Relaxed surfaces of ZrGe2Fe3 (P6/mmm)

Miller indices refer to the conventional cell with roughly a = 5.0 Å, c = 3.9 Å. A slab's termination, or an adsorbate's site, needn't be the most stable one. Unless it was free, the lattice is the bulk crystal's, which may come from another functional.

A (0001) slab (24 Fe, 16 Ge and 8 Zr atoms), relaxed in r2SCAN:
48
Lattice="5.0986 0 0 0 8.831 0 0 0 30.5711" pbc="T T F"
Ge 2.549 1.296 7.451
Ge 2.549 7.535 7.451
Zr 0 0 8.02
Fe 0 4.416 9.331
Fe 1.251 2.178 9.373
Fe 3.848 2.178 9.373
Fe 1.251 6.653 9.373
Fe 3.848 6.653 9.373
Fe 2.549 0 9.596
Ge 0 2.934 11.337
Ge 0 5.897 11.337
Ge 2.549 1.52 11.397
Ge 2.549 7.311 11.397
Zr 2.549 4.416 11.476
Zr 0 0 11.587
Fe 1.27 2.21 13.337
Fe 3.829 2.21 13.337
Fe 0 4.416 13.3
Fe 1.27 6.621 13.337
Fe 3.829 6.621 13.337
Fe 2.549 0 13.356
Zr 0 0 15.315
Ge 2.549 1.467 15.293
Ge 0 2.949 15.276
Zr 2.549 4.416 15.253
Ge 0 5.882 15.276
Ge 2.549 7.364 15.293
Fe 1.28 2.206 17.232
Fe 3.819 2.206 17.232
Fe 0 4.416 17.212
Fe 1.28 6.625 17.232
Fe 3.819 6.625 17.232
Fe 2.549 0 17.268
Zr 2.549 4.416 18.981
Zr 0 0 19.094
Ge 2.549 1.482 19.232
Ge 0 2.895 19.171
Ge 0 5.936 19.171
Ge 2.549 7.349 19.232
Fe 0 4.416 20.972
Fe 2.549 0 21.239
Fe 1.299 2.238 21.195
Fe 3.8 2.238 21.195
Fe 1.299 6.593 21.195
Fe 3.8 6.593 21.195
Zr 2.549 4.416 22.548
Ge 0 3.12 23.117
Ge 0 5.711 23.117

A (0001) slab with O added as an adsorbate (48 Fe, 32 Ge, 1 O and 16 Zr atoms, net moment 0.5 μB), relaxed in r2SCAN with the first 54 atoms held:
97
Lattice="5.0986 8.831 0 -5.0986 8.831 0 0 0 30.5711" pbc="T T F"
Ge -2.549 7.535 6.201
Ge 2.549 7.535 6.201
Ge -2.549 10.127 6.201
Ge 2.549 10.127 6.201
Zr 0 0 6.77
Zr 0 8.831 6.77
Fe -1.251 2.178 8.123
Fe 1.251 2.178 8.123
Fe 0 4.416 8.081
Fe -1.251 6.653 8.123
Fe 1.251 6.653 8.123
Fe -1.251 11.009 8.123
Fe 1.251 11.009 8.123
Fe 0 13.247 8.081
Fe -1.251 15.485 8.123
Fe 1.251 15.485 8.123
Fe -2.549 8.831 8.346
Fe 2.549 8.831 8.346
Ge 0 2.934 10.087
Ge 0 5.897 10.087
Ge -2.549 7.311 10.147
Ge 2.549 7.311 10.147
Ge -2.549 10.351 10.147
Ge 2.549 10.351 10.147
Ge 0 11.765 10.087
Ge 0 14.729 10.087
Zr -2.549 4.416 10.226
Zr 2.549 4.416 10.226
Zr 0 0 10.337
Zr 0 8.831 10.337
Fe -1.27 2.21 12.087
Fe 1.27 2.21 12.087
Fe 0 4.416 12.05
Fe -1.27 6.621 12.087
Fe 1.27 6.621 12.087
Fe -2.549 8.831 12.106
Fe 2.549 8.831 12.106
Fe -1.27 11.041 12.087
Fe 1.27 11.041 12.087
Fe 0 13.247 12.05
Fe -1.27 15.452 12.087
Fe 1.27 15.452 12.087
Ge 0 2.949 14.026
Zr -2.549 4.416 14.003
Zr 2.549 4.416 14.003
Ge 0 5.882 14.026
Ge -2.549 7.364 14.043
Ge 2.549 7.364 14.043
Ge -2.549 10.298 14.043
Ge 2.549 10.298 14.043
Ge 0 11.78 14.026
Ge 0 14.713 14.026
Zr 0 0 14.065
Zr 0 8.831 14.065
Fe 1.276 2.211 15.978
Fe -0.002 4.424 15.973
Fe -3.822 6.626 15.973
Fe -1.276 6.626 15.973
Fe 1.278 6.633 15.999
Fe 3.82 6.633 15.999
Fe -2.549 8.829 15.991
Fe 2.549 8.831 16.02
Fe -1.276 11.042 15.978
Fe 1.283 11.041 15.978
Fe 3.816 11.041 15.978
Fe 0.002 13.255 15.973
Zr -2.549 4.415 17.708
Zr 2.549 4.426 17.713
Zr 0.007 0.012 17.83
Zr -0.007 8.843 17.83
Ge -0.011 2.905 17.918
Ge -0.021 5.956 17.948
Ge -2.549 7.332 17.945
Ge -2.549 10.33 17.949
Ge 0.011 11.736 17.918
Ge 0.021 14.787 17.948
Ge 2.549 7.356 18.008
Ge 2.549 10.309 17.978
Fe 0.006 4.416 19.738
Fe -0.006 13.247 19.738
Fe 1.288 2.261 19.912
Fe -2.549 8.915 19.872
Fe -1.288 11.092 19.912
Fe 1.306 11.069 19.931
Fe 3.792 11.069 19.931
Fe -1.275 6.603 20.004
Fe 1.298 6.572 19.974
Fe 2.549 8.833 19.99
Fe -1.298 15.403 19.974
Fe 1.275 15.434 20.004
O -2.55 7.537 21.075
Zr -2.549 13.202 21.296
Zr 2.549 13.185 21.308
Ge -0.002 3.063 21.865
Ge 0.035 5.627 21.926
Ge 0.002 11.894 21.865
Ge -0.035 14.458 21.926

A (0001) slab (48 Fe, 32 Ge and 16 Zr atoms), relaxed in r2SCAN with the first 54 atoms held:
96
Lattice="5.0986 8.831 0 -5.0986 8.831 0 0 0 30.5711" pbc="T T F"
Ge -2.549 7.535 6.201
Ge 2.549 7.535 6.201
Ge -2.549 10.127 6.201
Ge 2.549 10.127 6.201
Zr 0 0 6.77
Zr 0 8.831 6.77
Fe -1.251 2.178 8.123
Fe 1.251 2.178 8.123
Fe 0 4.416 8.081
Fe -1.251 6.653 8.123
Fe 1.251 6.653 8.123
Fe -1.251 11.009 8.123
Fe 1.251 11.009 8.123
Fe 0 13.247 8.081
Fe -1.251 15.485 8.123
Fe 1.251 15.485 8.123
Fe -2.549 8.831 8.346
Fe 2.549 8.831 8.346
Ge 0 2.934 10.087
Ge 0 5.897 10.087
Ge -2.549 7.311 10.147
Ge 2.549 7.311 10.147
Ge -2.549 10.351 10.147
Ge 2.549 10.351 10.147
Ge 0 11.765 10.087
Ge 0 14.729 10.087
Zr -2.549 4.416 10.226
Zr 2.549 4.416 10.226
Zr 0 0 10.337
Zr 0 8.831 10.337
Fe -1.27 2.21 12.087
Fe 1.27 2.21 12.087
Fe 0 4.416 12.05
Fe -1.27 6.621 12.087
Fe 1.27 6.621 12.087
Fe -2.549 8.831 12.106
Fe 2.549 8.831 12.106
Fe -1.27 11.041 12.087
Fe 1.27 11.041 12.087
Fe 0 13.247 12.05
Fe -1.27 15.452 12.087
Fe 1.27 15.452 12.087
Ge 0 2.949 14.026
Zr -2.549 4.416 14.003
Zr 2.549 4.416 14.003
Ge 0 5.882 14.026
Ge -2.549 7.364 14.043
Ge 2.549 7.364 14.043
Ge -2.549 10.298 14.043
Ge 2.549 10.298 14.043
Ge 0 11.78 14.026
Ge 0 14.713 14.026
Zr 0 0 14.065
Zr 0 8.831 14.065
Fe 0.002 4.418 15.963
Fe -3.818 6.625 15.983
Fe -1.28 6.625 15.983
Fe 1.279 6.628 15.983
Fe 3.82 6.628 15.983
Fe -2.549 8.831 16.018
Fe 2.549 8.832 16.019
Fe -3.819 11.038 15.981
Fe -1.28 11.038 15.981
Fe 1.281 11.04 15.981
Fe 3.818 11.04 15.981
Fe -0.002 13.249 15.963
Zr -2.549 4.415 17.724
Zr 2.549 4.419 17.728
Zr 0 0.003 17.835
Zr 0 8.834 17.835
Ge 0 2.898 17.92
Ge 0 5.94 17.923
Ge 0 11.729 17.92
Ge 0 14.771 17.923
Ge -2.549 7.348 17.985
Ge 2.549 7.351 17.985
Ge -2.549 10.314 17.98
Ge 2.549 10.313 17.981
Fe -0.007 4.418 19.722
Fe 0.007 13.249 19.722
Fe -3.8 11.075 19.942
Fe -1.299 11.075 19.942
Fe 1.3 11.07 19.944
Fe 3.799 11.07 19.944
Fe -3.801 6.597 19.954
Fe -1.298 6.597 19.954
Fe 1.298 6.592 19.951
Fe 3.8 6.592 19.951
Fe -2.549 8.839 19.983
Fe 2.549 8.835 19.988
Zr -2.549 4.414 21.298
Zr 2.549 4.416 21.296
Ge 0.001 3.12 21.866
Ge 0.002 5.706 21.872
Ge -0.001 11.951 21.866
Ge -0.002 14.537 21.872
